Relaxed structures from a DFT study of interstitial Fe in ScAl7N8 (Cm)

They can include metastable forms and reference structures, such as a clean host or a free molecule. Learned potentials proposed many of the starting structures, and made any amorphous part.

A periodic cell (Al28FeN32Sc4, charge +2), relaxed in r2SCAN:
65
Lattice="-5.0116 6.3218 5.4805 5.0116 6.3218 -5.4805 -5.0257 6.3218 -5.484" pbc="T T T"
Al 0.064 11.077 -8.185
N -0.688 9.469 -7.444
Al -2.431 12.637 -7.305
N -0.531 12.63 -7.305
Al -2.645 9.466 -7.107
Al -0.014 6.34 -5.465
N 1.935 6.402 -5.517
Sc 0 9.467 -5.494
N 2.077 9.465 -5.494
N -2.944 12.623 -5.476
Al -0.015 12.593 -5.465
Sc -5.016 12.652 -5.461
Al -4.932 15.788 -5.514
N -3.014 15.788 -5.473
Sc -5.014 18.924 -5.46
Al -5.036 9.466 -5.412
N -3.093 9.468 -5.348
N -0.599 7.817 -4.488
Al -2.477 7.867 -4.487
Al 2.553 7.927 -4.533
N -5.605 7.952 -4.485
N -5.605 10.98 -4.484
Al -2.477 11.068 -4.486
N -0.599 11.116 -4.486
Al -2.439 14.195 -4.547
N -5.673 14.347 -4.47
N -5.672 17.231 -4.469
N -3.063 4.7 -2.746
Al 0.038 4.733 -2.728
N 1.991 4.696 -2.745
Al -4.979 7.905 -2.722
N -3.069 7.891 -2.68
Al 0.042 7.867 -2.737
N 1.945 7.866 -2.729
Al -4.978 11.028 -2.722
N -3.067 11.04 -2.677
Al 0.045 11.065 -2.736
Al -4.95 14.18 -2.705
N -3.066 14.233 -2.745
Al -2.488 6.28 -1.858
N -0.594 6.295 -1.92
Al -7.515 9.467 -1.857
N -5.635 9.467 -1.937
N -0.593 12.637 -1.919
Al -2.486 12.653 -1.86
Al -2.413 3.144 -1.829
N -0.485 3.144 -1.81
Al -2.405 9.464 -1.814
N -0.503 9.467 -1.823
Al -7.442 12.62 -1.825
N -5.541 12.626 -1.825
N -3.077 6.207 -0.035
Sc -5.013 9.466 -0.008
N -7.953 12.632 0.005
N -2.906 9.467 0.069
Al -2.593 7.716 0.842
Al -2.593 11.216 0.843
Al -2.459 4.683 0.947
Al -7.449 11.058 0.932
N -5.561 7.784 0.985
N -5.559 11.148 0.985
Fe -1.742 9.468 1.844
N -3.022 7.915 2.733
N -3.064 4.746 2.752
Al -4.975 7.877 2.752

A periodic cell (Al28FeN32Sc4, charge +2, atomic moments summing to 1.9 μB), relaxed in r2SCAN:
65
Lattice="-5.0116 6.3218 5.4805 5.0116 6.3218 -5.4805 -5.0257 6.3218 -5.484" pbc="T T T"
Al 0.084 11.11 -8.197
N -0.682 9.466 -7.497
Al -2.438 12.646 -7.296
N -0.533 12.634 -7.301
Al -2.688 9.467 -7.16
N -2.932 6.311 -5.466
Al -0.022 6.339 -5.46
N 1.927 6.403 -5.51
Sc -0.018 9.466 -5.52
N 2.056 9.466 -5.494
Sc -5 12.613 -5.484
N -2.931 12.622 -5.467
Al -0.023 12.593 -5.461
Al -4.922 15.788 -5.524
N -3.016 15.789 -5.468
Al -5.031 9.466 -5.413
N -3.081 9.466 -5.374
N -0.597 7.825 -4.49
Al -2.473 7.872 -4.489
Al 2.542 7.932 -4.53
N -5.615 7.968 -4.477
N -5.615 10.964 -4.477
Al -2.473 11.061 -4.489
N -0.597 11.107 -4.49
Al -2.441 14.198 -4.546
N -5.631 14.28 -4.49
N -5.632 17.296 -4.489
Fe -6.657 15.788 -3.69
N -3.053 4.706 -2.737
Al 0.015 4.747 -2.726
N 1.944 4.741 -2.72
Al -4.985 7.911 -2.718
N -3.075 7.901 -2.678
Al 0.042 7.873 -2.738
N 1.945 7.874 -2.721
Al -4.985 11.023 -2.719
N -3.074 11.031 -2.678
Al 0.043 11.06 -2.739
Al -4.927 14.144 -2.717
N -3.053 14.226 -2.738
Al -2.492 6.293 -1.851
N -0.613 6.31 -1.931
N -5.631 9.467 -1.92
Al -2.492 12.64 -1.852
N -0.613 12.624 -1.931
Al -2.418 3.144 -1.823
N -0.491 3.144 -1.807
Al -7.511 9.467 -1.848
Al -2.4 9.466 -1.809
N -0.504 9.467 -1.823
Al -7.449 12.61 -1.815
N -5.545 12.621 -1.82
N -3.085 6.209 -0.029
Sc -4.989 9.466 0.001
Sc -10.013 12.641 -0.003
N -2.865 9.467 0.102
Al -2.597 7.693 0.883
Al -7.453 11.057 0.936
Al -2.598 11.24 0.884
Al -2.47 4.678 0.95
N -5.563 7.79 0.981
N -5.564 11.142 0.982
N -3.066 4.739 2.759
Al -4.996 7.864 2.753
N -3.066 7.872 2.76

A periodic cell (Al28FeN32Sc4, charge +4, atomic moments summing to 1.9 μB), relaxed in r2SCAN:
65
Lattice="-5.0116 6.3218 5.4805 5.0116 6.3218 -5.4805 -5.0257 6.3218 -5.484" pbc="T T T"
Sc -0.011 12.609 -10.927
Al 0.166 11.153 -8.183
N -0.58 9.479 -7.552
N -0.515 12.629 -7.296
Al -2.417 12.652 -7.289
Al -3.241 9.479 -7.137
N -2.954 6.328 -5.468
Al 0.003 6.373 -5.464
N 1.952 6.417 -5.518
Sc -0.027 9.479 -5.511
N 2.085 9.479 -5.498
N -2.954 12.629 -5.469
Al 0.003 12.584 -5.465
Al -4.896 15.8 -5.519
N -3 15.8 -5.466
Sc -5.023 12.67 -5.447
Al -5.065 9.479 -5.299
N -3.109 9.479 -5.337
Al -2.414 14.202 -4.568
N -0.59 7.845 -4.483
N -5.612 7.941 -4.458
Al -2.475 7.888 -4.484
Al 2.545 7.936 -4.52
N -5.612 11.016 -4.458
Al -2.475 11.07 -4.484
N -0.591 11.113 -4.483
N -5.693 14.405 -4.41
N -5.693 17.196 -4.41
Fe -6.672 15.8 -3.466
N 1.996 4.695 -2.761
Al -0.004 4.809 -2.762
N -2.985 4.716 -2.744
Al -4.966 7.917 -2.702
N -3.058 7.913 -2.662
Al 0.06 7.896 -2.732
N 1.956 7.872 -2.717
Al -4.966 11.04 -2.702
N -3.057 11.045 -2.662
Al 0.06 11.061 -2.733
Al -4.845 14.126 -2.702
N -2.985 14.242 -2.744
N -0.575 6.329 -1.904
Al -7.502 9.479 -1.857
N -5.623 9.479 -1.931
N -0.575 12.628 -1.904
Al -2.369 3.157 -1.811
N -0.336 3.157 -1.791
Al -2.461 6.316 -1.849
Al -2.388 9.479 -1.804
N -0.493 9.479 -1.799
Al -7.428 12.628 -1.808
Al -2.461 12.642 -1.849
N -5.526 12.65 -1.815
N -3.06 6.218 -0.038
Sc -5.013 9.479 -0.011
N -2.879 9.479 0.151
Al -2.626 7.72 0.848
Al -2.626 11.237 0.848
Al -7.426 11.077 0.913
Al -2.466 4.699 0.96
N -5.541 7.784 0.964
N -5.541 11.173 0.964
Al -5.015 7.825 2.719
N -3.016 7.941 2.72
N -3.055 4.764 2.763

A periodic cell (Al28FeN32Sc4, charge +4, atomic moments summing to 3.7 μB), relaxed in r2SCAN:
65
Lattice="-5.0116 6.3218 5.4805 5.0116 6.3218 -5.4805 -5.0257 6.3218 -5.484" pbc="T T T"
Sc -0.006 12.629 -10.953
Al 0.187 11.167 -8.198
N -0.522 9.467 -7.59
Al -2.433 12.635 -7.296
N -0.525 12.618 -7.305
Al -3.277 9.466 -7.17
Al -4.891 15.788 -5.553
N -2.951 6.316 -5.471
Al -0.014 6.359 -5.474
N 1.936 6.408 -5.522
Sc -0.044 9.466 -5.526
N 2.064 9.467 -5.509
Sc -5.018 12.626 -5.472
N -2.95 12.616 -5.472
Al -0.014 12.574 -5.474
N -3.008 15.788 -5.471
N -3.112 9.466 -5.36
Al -5.069 9.467 -5.309
Al -2.421 14.188 -4.576
N -0.597 7.834 -4.493
N -5.626 7.94 -4.461
Al -2.48 7.879 -4.493
Al 2.532 7.93 -4.527
N -5.627 10.993 -4.461
Al -2.48 11.053 -4.493
N -0.597 11.098 -4.493
N -5.669 14.336 -4.435
N -5.669 17.24 -4.435
Fe -6.569 15.788 -3.541
Al -0.028 4.81 -2.766
N -2.974 4.712 -2.748
N 1.939 4.711 -2.747
Al -4.981 7.909 -2.707
N -3.072 7.907 -2.669
Al 0.055 7.885 -2.743
N 1.949 7.863 -2.721
Al -4.981 11.025 -2.708
N -3.072 11.026 -2.669
Al 0.055 11.047 -2.744
Al -4.824 14.088 -2.717
N -2.974 14.221 -2.749
N -0.597 6.332 -1.919
Al -7.506 9.467 -1.865
N -5.629 9.467 -1.924
N -0.597 12.601 -1.919
Al -2.376 3.144 -1.818
N -0.357 3.144 -1.798
Al -2.469 6.316 -1.849
Al -2.39 9.467 -1.814
N -0.502 9.466 -1.815
Al -7.445 12.62 -1.814
N -5.537 12.637 -1.824
Al -2.469 12.618 -1.85
N -3.076 6.204 -0.041
Sc -4.998 9.466 -0.016
N -2.848 9.467 0.162
Al -2.661 7.694 0.872
Al -7.432 11.065 0.905
Al -2.661 11.24 0.873
Al -2.48 4.681 0.953
N -5.549 7.778 0.952
N -5.549 11.155 0.953
Al -5.039 7.801 2.714
N -3.072 7.9 2.733
N -3.062 4.749 2.759

A periodic cell (Al28FeN32Sc4, atomic moments summing to 1.9 μB), relaxed in r2SCAN:
65
Lattice="-5.0116 6.3218 5.4805 5.0116 6.3218 -5.4805 -5.0257 6.3218 -5.484" pbc="T T T"
Al 0.07 11.081 -8.224
N -0.651 9.481 -7.319
Al -2.437 12.648 -7.327
N -0.53 12.648 -7.329
Al -2.611 9.481 -7.237
Al -0.022 6.342 -5.478
N 1.918 6.378 -5.511
Al -5.04 9.481 -5.451
Sc 0.015 9.481 -5.459
N 2.09 9.482 -5.498
N -2.908 12.635 -5.499
Al -0.023 12.62 -5.478
Al -4.931 15.803 -5.522
N -3.017 15.803 -5.493
N -3.1 9.481 -5.426
Al 2.543 7.923 -4.551
N -5.614 14.195 -4.584
Al -2.46 14.205 -4.564
N -5.614 17.411 -4.584
N -0.604 7.811 -4.489
Al -2.472 7.892 -4.534
N -5.625 7.996 -4.497
N -5.625 10.966 -4.496
Al -2.472 11.07 -4.534
N -0.604 11.152 -4.489
Fe -6.312 15.803 -3.688
N -3.062 4.723 -2.752
Al 0.015 4.761 -2.755
Al -4.991 7.921 -2.752
Al -4.991 11.042 -2.752
N -3.062 14.24 -2.752
N 1.922 4.777 -2.728
N -3.086 7.914 -2.728
Al 0.024 7.876 -2.743
N 1.934 7.889 -2.739
N -3.085 11.048 -2.727
Al 0.024 11.086 -2.744
Al -4.942 14.203 -2.743
N -0.645 6.314 -1.968
N -5.646 9.481 -1.96
N -0.645 12.648 -1.968
Al -2.514 6.316 -1.863
Al -7.521 9.481 -1.873
Al -2.514 12.646 -1.863
Al -2.438 3.159 -1.838
N -0.516 3.159 -1.841
Al -2.429 9.481 -1.836
N -0.516 9.481 -1.848
Al -7.448 12.636 -1.847
N -5.541 12.636 -1.848
N -3.095 6.263 -0.031
Sc 0.039 6.271 -0.048
Sc -5.016 9.481 -0.03
N -2.938 9.481 -0.005
N -7.92 12.649 -0.019
Al -2.468 4.719 0.93
Al -2.548 7.797 0.875
Al -7.472 11.079 0.917
Al -2.548 11.165 0.875
N -5.587 7.811 0.961
N -5.588 11.152 0.961
N -3.078 4.752 2.742
Al -4.997 7.88 2.725
N -3.089 7.863 2.752
Sc -4.973 6.369 5.432

A periodic cell (Al28FeN32Sc4, charge -2), relaxed in r2SCAN:
65
Lattice="-5.0116 6.3218 5.4805 5.0116 6.3218 -5.4805 -5.0257 6.3218 -5.484" pbc="T T T"
Al 0.044 11.091 -8.265
N -0.574 9.515 -7.504
Al -2.432 9.601 -7.443
N -0.524 12.644 -7.269
Al -2.435 12.658 -7.285
Al -2.509 15.791 -7.296
Fe -3.259 7.895 -6.305
N 1.894 6.326 -5.479
Sc -4.898 6.506 -5.544
Al -4.958 9.337 -5.495
Sc -0.169 9.479 -5.497
N 1.941 9.469 -5.491
N -2.866 9.656 -5.489
Sc -5.011 12.588 -5.472
N -2.942 12.679 -5.465
Al -4.982 15.842 -5.455
N -3.032 15.771 -5.45
Al 2.436 7.907 -4.525
N -5.609 10.892 -4.518
Al -2.428 11.133 -4.518
N -0.551 11.183 -4.476
Al -2.441 14.212 -4.508
N -5.572 14.307 -4.549
N -5.581 17.346 -4.53
Al -2.413 7.815 -4.377
N -0.541 7.781 -4.428
N -5.78 8.008 -4.394
N 1.943 4.824 -2.768
Al -4.978 10.998 -2.765
Al -4.991 14.243 -2.777
N -3.083 4.74 -2.724
Al 0.025 4.757 -2.723
Al -5.032 7.92 -2.724
Al 0.048 7.882 -2.683
N 1.92 7.887 -2.667
N -3.092 11.038 -2.731
Al 0.02 11.092 -2.715
N -3.099 14.238 -2.729
N -3.1 7.91 -2.64
N -0.726 12.596 -1.958
N -0.63 6.321 -1.917
N -5.641 9.486 -1.891
Al -7.395 12.533 -1.908
N -5.498 12.618 -1.89
Al -2.503 3.163 -1.813
N -0.621 3.223 -1.846
Al -2.508 6.299 -1.819
Al -2.428 9.503 -1.826
N -0.52 9.483 -1.824
Al -2.56 12.64 -1.828
N -3.01 6.301 0.015
Sc -4.969 9.455 0.038
N -2.904 9.513 -0.019
N -7.736 12.492 0.003
Al -5.068 12.612 0.019
Al -4.957 6.334 0.06
Al -2.475 4.667 0.917
Al -2.421 7.924 0.893
Al -2.428 11.11 0.899
N -5.572 7.806 1.045
Al -7.445 11.012 0.962
N -5.563 11.104 1.007
N -3.001 7.923 2.621
N -3.078 4.697 2.727
Al -4.948 7.874 2.879

A periodic cell (Al28FeN32Sc4, charge -2, atomic moments summing to 1.7 μB), relaxed in r2SCAN:
65
Lattice="-5.0116 6.3218 5.4805 5.0116 6.3218 -5.4805 -5.0257 6.3218 -5.484" pbc="T T T"
Al 0.055 11.109 -8.284
N -0.473 9.504 -7.549
Al -2.308 9.624 -7.453
Al 2.433 9.501 -7.333
N -0.518 12.637 -7.258
Al -2.428 12.659 -7.281
Fe -3.432 8.152 -6.312
Sc -4.963 6.511 -5.523
Sc -0.189 9.492 -5.49
N 1.975 9.46 -5.492
N -2.384 9.592 -5.456
Sc -5.002 12.543 -5.47
N -2.924 12.644 -5.457
Al -4.98 15.827 -5.456
N -3.027 15.791 -5.445
N -5.562 14.278 -4.565
Al 2.326 7.871 -4.497
N -5.644 10.859 -4.518
Al -2.329 11.133 -4.498
Al -2.437 14.208 -4.518
N -5.586 17.326 -4.539
N -0.473 7.749 -4.423
Al -2.352 7.871 -4.429
N -0.45 11.227 -4.439
N -5.91 7.9 -4.329
N -3.093 4.781 -2.758
N 1.955 4.813 -2.762
Al -4.988 10.987 -2.776
N -3.096 11.024 -2.751
Al -4.967 14.216 -2.8
Al 0.013 4.754 -2.735
Al -5.03 7.908 -2.727
N -3.085 7.909 -2.683
Al 0.037 7.875 -2.663
Al 0.049 11.087 -2.685
N -3.094 14.211 -2.745
N 1.893 7.89 -2.621
N -0.722 3.248 -1.923
N -0.628 6.311 -1.907
N -5.632 9.476 -1.893
Al -7.402 12.608 -1.861
N -5.507 12.618 -1.89
N -0.737 12.568 -1.943
Al -2.503 6.309 -1.828
Al -7.514 9.474 -1.81
Al -2.434 9.493 -1.832
N -0.528 9.478 -1.819
Al -2.565 12.62 -1.836
Al -0.279 2.926 -0.03
N -2.994 6.311 0.012
Sc -4.976 9.455 0.039
N -2.908 9.492 -0.011
N -7.778 12.59 0.001
Al -5.042 12.603 0.005
N -3.127 12.611 -0.015
Al -4.928 6.352 0.063
Al -2.514 4.678 0.934
Al -2.414 7.911 0.9
Al -7.453 11.058 0.942
Al -2.428 11.096 0.895
N -5.571 7.81 1.046
N -5.576 11.117 0.986
N -2.99 7.903 2.656
N -3.055 4.732 2.776
Al -5.008 7.878 2.9

A periodic cell (Al28FeN32Sc4, charge -4), relaxed in r2SCAN:
65
Lattice="-5.0116 6.3218 5.4805 5.0116 6.3218 -5.4805 -5.0257 6.3218 -5.484" pbc="T T T"
Al 0.064 11.017 -8.267
Al -2.506 9.462 -7.537
N -0.549 9.405 -7.427
N -0.567 12.634 -7.386
Al -2.496 12.675 -7.314
Al -4.738 15.812 -5.728
N -2.785 15.987 -5.634
Al -4.941 9.512 -5.502
N -2.986 9.503 -5.545
Sc -0.036 9.512 -5.493
N -3.001 12.675 -5.517
N 2.076 6.269 -5.374
N 2.051 9.52 -5.445
Al 0.151 6.247 -5.288
Sc -5.164 12.992 -5.305
Al -2.435 7.912 -4.627
Al 2.589 7.918 -4.563
N -5.57 7.992 -4.574
N -5.549 10.978 -4.565
Al -2.502 11.122 -4.621
N -0.619 11.22 -4.572
Al -2.703 14.292 -4.554
N -5.502 17.239 -4.594
N -0.547 7.804 -4.5
Fe -5.8 15.349 -3.962
N -6.241 13.416 -3.599
Al -4.966 7.896 -2.821
N -3.063 7.916 -2.809
N 1.937 7.93 -2.756
Al -4.942 11.019 -2.788
N -3.049 11.04 -2.806
Al 0.05 11.156 -2.845
N -3.069 4.763 -2.743
N 1.889 4.827 -2.694
Al 0.026 7.91 -2.74
Al 0.009 4.808 -2.61
N -2.97 14.189 -2.583
Al -4.855 13.984 -2.516
N -5.629 9.436 -2.102
Al -7.31 12.766 -2.055
Al -7.457 9.558 -2.005
N -0.504 9.568 -2.002
N -0.672 12.599 -1.961
N -0.645 6.402 -1.871
Al -2.454 9.489 -1.86
Al -2.477 3.194 -1.783
N -0.607 3.216 -1.79
Al -2.512 6.375 -1.845
Al -2.506 12.55 -1.776
N -5.35 12.394 -1.548
N -3.259 9.576 -0.188
N -3.15 6.373 -0.058
Sc -5.286 9.565 -0.064
N -7.91 12.705 -0.097
Al -5.07 6.393 -0.029
Al -2.401 4.844 0.892
Al -7.442 11.198 0.907
N -5.75 7.842 0.958
Al -2.666 8.013 0.99
Al -2.428 10.824 0.981
N -5.603 11.188 1.149
N -3.057 4.816 2.664
Al -5.203 7.915 2.746
N -3.399 7.924 2.846
Sc -4.969 6.295 5.412

A periodic cell (Al28FeN32Sc4, charge -3, atomic moments summing to 0.5 μB), relaxed in r2SCAN:
65
Lattice="-5.0116 6.3218 5.4805 5.0116 6.3218 -5.4805 -5.0257 6.3218 -5.484" pbc="T T T"
Al 0.054 11.028 -8.262
Al -2.541 9.47 -7.452
N -0.604 9.412 -7.445
N -0.565 12.638 -7.383
Al -2.491 12.676 -7.315
Al -4.757 15.833 -5.749
N -2.813 15.949 -5.612
Al -4.958 9.509 -5.494
N -3.003 9.504 -5.522
Sc -0.045 9.514 -5.504
N 2.042 9.513 -5.464
N -3.004 12.686 -5.511
N 2.062 6.281 -5.392
Al 0.131 6.261 -5.296
Sc -5.152 12.962 -5.323
Al -2.443 7.903 -4.614
Al 2.581 7.923 -4.565
N -5.578 7.992 -4.567
N -5.56 10.976 -4.565
Al -2.505 11.124 -4.605
N -0.622 11.221 -4.574
Al -2.636 14.281 -4.562
N -5.523 17.241 -4.588
N -0.554 7.812 -4.502
Fe -5.804 15.354 -3.968
N -6.216 13.433 -3.627
Al -4.966 7.9 -2.815
N -3.064 7.917 -2.797
N 1.939 7.927 -2.756
Al -4.95 11.028 -2.79
N -3.056 11.042 -2.791
Al 0.051 11.16 -2.848
N -3.076 4.761 -2.745
N 1.904 4.811 -2.701
Al 0.027 7.914 -2.745
Al 0.01 4.802 -2.624
N -2.995 14.2 -2.625
Al -4.872 13.994 -2.504
N -5.618 9.444 -2.08
Al -7.306 12.759 -2.05
Al -7.454 9.55 -1.991
N -0.508 9.575 -2.009
N -0.668 12.615 -1.967
Al -2.508 6.367 -1.851
N -0.637 6.396 -1.882
Al -2.448 9.489 -1.858
Al -2.474 3.196 -1.799
N -0.601 3.213 -1.795
Al -2.506 12.565 -1.794
N -5.366 12.406 -1.556
N -3.142 6.357 -0.06
N -3.179 9.535 -0.133
Sc -5.229 9.564 -0.06
N -7.916 12.694 -0.091
Al -5.059 6.384 -0.037
Al -2.412 4.822 0.887
Al -7.445 11.181 0.91
N -5.714 7.845 0.952
Al -2.673 7.959 0.997
Al -2.44 10.897 0.966
N -5.599 11.181 1.132
N -3.053 4.81 2.669
Al -5.176 7.922 2.747
N -3.368 7.938 2.842
Sc -4.97 6.302 5.413

A periodic cell (Al28FeN32Sc4, charge -3, atomic moments summing to 2.2 μB), relaxed in r2SCAN:
65
Lattice="-5.0116 6.3218 5.4805 5.0116 6.3218 -5.4805 -5.0257 6.3218 -5.484" pbc="T T T"
Al 0.042 11.042 -8.277
N -0.627 9.43 -7.468
Al -2.579 9.489 -7.352
N -0.57 12.641 -7.409
Al -2.482 12.677 -7.331
Al -4.703 15.763 -5.746
N -2.764 15.95 -5.586
Al -4.965 9.51 -5.485
N -3.008 9.5 -5.477
Sc -0.012 9.495 -5.519
N 2.059 9.53 -5.462
N -2.903 12.646 -5.524
Al -0.125 12.657 -5.535
N 2.035 6.31 -5.416
Al 0.106 6.31 -5.334
Sc -5.108 12.958 -5.341
Al -2.422 7.902 -4.579
Al 2.587 7.938 -4.571
N -5.572 7.984 -4.574
N -5.541 10.968 -4.553
Al -2.494 11.109 -4.572
N -0.619 11.168 -4.555
Al -2.636 14.251 -4.551
N -5.552 17.276 -4.6
N -0.538 7.836 -4.466
Fe -5.949 15.388 -3.999
N -6.346 13.412 -3.745
N -3.085 4.75 -2.77
Al -4.969 7.905 -2.816
N -3.07 7.925 -2.779
N 1.972 7.93 -2.77
Al -4.944 11.043 -2.789
N -3.054 11.048 -2.753
Al 0.051 11.148 -2.83
N 1.918 4.791 -2.716
Al 0.051 7.916 -2.662
Al -4.857 13.984 -2.687
Al 0.011 4.817 -2.642
N -2.95 14.234 -2.603
N -5.593 9.458 -2.055
Al -7.299 12.774 -2.062
Al -7.442 9.546 -1.976
N -0.532 9.594 -1.981
N -0.658 12.62 -1.961
Al -2.538 6.348 -1.856
N -0.676 6.37 -1.896
Al -2.459 3.216 -1.794
N -0.589 3.238 -1.795
Al -2.441 9.487 -1.842
Al -2.497 12.596 -1.798
N -5.378 12.48 -1.618
N -3.234 6.297 -0.093
N -3.086 9.464 -0.055
Sc -9.957 12.627 -0.077
N -7.884 12.699 -0.082
Sc -5.195 9.54 -0.046
Al -2.392 4.85 0.898
Al -2.463 10.988 0.935
Al -7.416 11.183 0.911
N -5.661 7.835 0.963
Al -2.854 7.815 1.019
N -5.561 11.19 1.092
N -3.049 4.81 2.686
Al -5.193 7.936 2.776
N -3.377 7.973 2.891

A periodic cell (Al28FeN32Sc4, charge -1, atomic moments summing to 1 μB), relaxed in r2SCAN:
65
Lattice="-5.0116 6.3218 5.4805 5.0116 6.3218 -5.4805 -5.0257 6.3218 -5.484" pbc="T T T"
Al 0.061 11.095 -8.269
N -0.558 9.52 -7.493
Al -2.395 9.618 -7.469
N -0.519 12.641 -7.282
Al -2.429 12.664 -7.294
Fe -3.329 8.005 -6.321
Sc -4.947 6.48 -5.555
Al 0 6.29 -5.456
N 1.932 6.327 -5.479
Al -5.041 9.42 -5.454
Sc -0.095 9.468 -5.498
N 1.987 9.475 -5.487
N -2.993 9.644 -5.453
Sc -5.008 12.604 -5.47
N -2.938 12.662 -5.473
Al -4.984 15.834 -5.456
N -3.034 15.776 -5.455
Al 2.468 7.908 -4.521
N -5.638 10.941 -4.489
Al -2.443 11.124 -4.508
N -0.562 11.154 -4.489
Al -2.45 14.21 -4.524
N -5.582 14.309 -4.531
N -5.573 17.345 -4.533
Al -2.372 7.765 -4.391
N -0.521 7.78 -4.439
N -5.739 8.015 -4.403
N 1.953 4.824 -2.778
Al -4.976 14.24 -2.77
N -3.067 4.734 -2.725
Al 0.033 4.758 -2.727
Al -5.016 7.92 -2.719
N -3.087 7.895 -2.669
Al 0.056 7.879 -2.683
N 1.931 7.89 -2.68
Al -4.981 11.011 -2.747
N -3.095 11.031 -2.723
Al 0.018 11.071 -2.721
N -3.087 14.234 -2.733
N -0.718 12.584 -1.973
N -0.623 6.317 -1.916
N -5.637 9.486 -1.895
Al -7.386 12.546 -1.865
N -5.498 12.629 -1.86
Al -2.481 3.158 -1.823
N -0.587 3.202 -1.844
Al -2.502 6.294 -1.814
Al -7.519 9.469 -1.819
Al -2.429 9.487 -1.825
N -0.522 9.471 -1.822
Al -2.554 12.633 -1.838
Al -4.972 6.321 0.046
N -3.026 6.302 0.015
Sc -4.978 9.457 0.031
N -2.91 9.494 -0.007
N -7.802 12.518 0.013
Al -2.491 4.695 0.937
Al -2.433 7.906 0.903
Al -2.42 11.098 0.892
N -5.586 7.798 1.02
Al -7.449 11.015 0.957
N -5.567 11.117 1
N -3.034 7.88 2.651
N -3.08 4.716 2.753
Al -4.99 7.851 2.824

A periodic cell (Al28FeN32Sc4, charge +1, atomic moments summing to 1 μB), relaxed in r2SCAN:
65
Lattice="-5.0116 6.3218 5.4805 5.0116 6.3218 -5.4805 -5.0257 6.3218 -5.484" pbc="T T T"
Al 0.06 11.085 -8.206
N -0.664 9.467 -7.444
Al -2.436 12.642 -7.297
N -0.532 12.634 -7.302
Al -2.508 15.789 -7.316
Al -2.636 9.467 -7.182
N -2.917 6.313 -5.469
Al -0.023 6.333 -5.458
N 1.92 6.392 -5.502
Sc -0.007 9.466 -5.509
N 2.069 9.466 -5.486
Sc -4.991 12.602 -5.494
N -2.916 12.62 -5.468
Al -0.024 12.599 -5.458
Al -4.953 15.788 -5.493
N -3.034 15.788 -5.461
Al -5.03 9.466 -5.422
N -3.084 9.466 -5.389
N -0.596 7.819 -4.483
Al -2.471 7.875 -4.496
Al 2.543 7.926 -4.528
N -5.617 7.974 -4.476
N -5.618 10.958 -4.476
Al -2.471 11.057 -4.496
N -0.597 11.114 -4.483
N -5.619 14.233 -4.513
Al -2.451 14.198 -4.544
N -5.621 17.342 -4.511
Fe -6.616 15.787 -3.703
N -3.066 4.704 -2.737
Al 0.022 4.747 -2.727
N 1.943 4.753 -2.712
Al -4.989 7.91 -2.721
N -3.08 7.901 -2.688
Al 0.036 7.871 -2.731
N 1.942 7.876 -2.717
Al -4.99 11.024 -2.721
N -3.08 11.032 -2.687
Al 0.036 11.062 -2.731
Al -4.952 14.17 -2.727
N -3.066 14.229 -2.738
N -0.629 6.306 -1.938
N -5.637 9.467 -1.915
N -0.628 12.628 -1.938
Al -2.43 3.144 -1.823
N -0.503 3.144 -1.813
Al -2.507 6.291 -1.849
Al -2.404 9.467 -1.808
N -0.506 9.467 -1.821
Al -7.447 12.614 -1.818
N -5.543 12.621 -1.821
Al -2.506 12.642 -1.849
N -3.092 6.218 -0.022
Sc -4.971 9.467 0.006
Sc -10.004 12.651 -0.012
N -2.865 9.466 0.076
Al -2.557 7.71 0.887
Al -7.463 11.056 0.937
Al -2.558 11.222 0.89
Al -2.469 4.685 0.953
N -5.573 7.796 0.983
N -5.574 11.137 0.984
N -3.07 4.736 2.764
Al -4.988 7.865 2.752
N -3.066 7.861 2.766

A periodic cell (Al28FeN32Sc4, charge +1, atomic moments summing to 2.9 μB), relaxed in r2SCAN:
65
Lattice="-5.0116 6.3218 5.4805 5.0116 6.3218 -5.4805 -5.0257 6.3218 -5.484" pbc="T T T"
Al 0.073 11.094 -8.181
N -0.625 9.466 -7.365
Al -2.442 12.64 -7.303
N -0.536 12.64 -7.302
Al -2.642 9.466 -7.172
Sc -4.99 6.333 -5.494
N -2.923 6.31 -5.474
Al -0.022 6.329 -5.456
N 1.928 6.379 -5.499
Sc 0.017 9.466 -5.454
N 2.087 9.466 -5.481
Sc -4.991 12.599 -5.495
N -2.923 12.622 -5.474
Al -0.023 12.603 -5.457
Al -4.925 15.789 -5.53
N -3.012 15.789 -5.474
Al -5.037 9.467 -5.42
N -3.088 9.466 -5.384
N -0.601 7.804 -4.478
Al -2.471 7.871 -4.502
Al 2.548 7.916 -4.528
N -5.617 7.97 -4.478
N -5.617 10.963 -4.477
Al -2.472 11.062 -4.502
N -0.601 11.128 -4.478
N -5.591 14.249 -4.524
Al -2.454 14.194 -4.542
N -5.591 17.328 -4.523
Fe -6.541 15.788 -3.659
N -3.059 4.707 -2.732
Al 0.016 4.747 -2.727
N 1.932 4.753 -2.712
Al -4.987 7.909 -2.726
N -3.082 7.894 -2.699
Al 0.029 7.865 -2.73
N 1.935 7.874 -2.721
Al -4.987 11.024 -2.726
N -3.081 11.039 -2.699
Al 0.029 11.068 -2.73
Al -4.938 14.161 -2.701
N -3.059 14.226 -2.732
N -0.629 6.306 -1.933
Al -7.516 9.467 -1.855
N -5.642 9.467 -1.939
N -0.628 12.628 -1.933
Al -2.427 3.145 -1.82
N -0.502 3.144 -1.811
Al -2.503 6.296 -1.848
Al -2.432 9.466 -1.82
N -0.52 9.467 -1.831
Al -7.452 12.614 -1.822
N -5.546 12.616 -1.821
Al -2.501 12.637 -1.848
N -3.084 6.231 -0.018
Sc -5.027 9.467 -0.007
N -2.941 9.466 0.024
Al -2.578 7.75 0.876
Al -7.465 11.061 0.939
Al -2.578 11.183 0.876
Al -2.464 4.694 0.953
N -5.58 7.789 0.987
N -5.58 11.143 0.988
N -3.076 4.738 2.76
Al -4.995 7.864 2.752
N -3.079 7.857 2.769
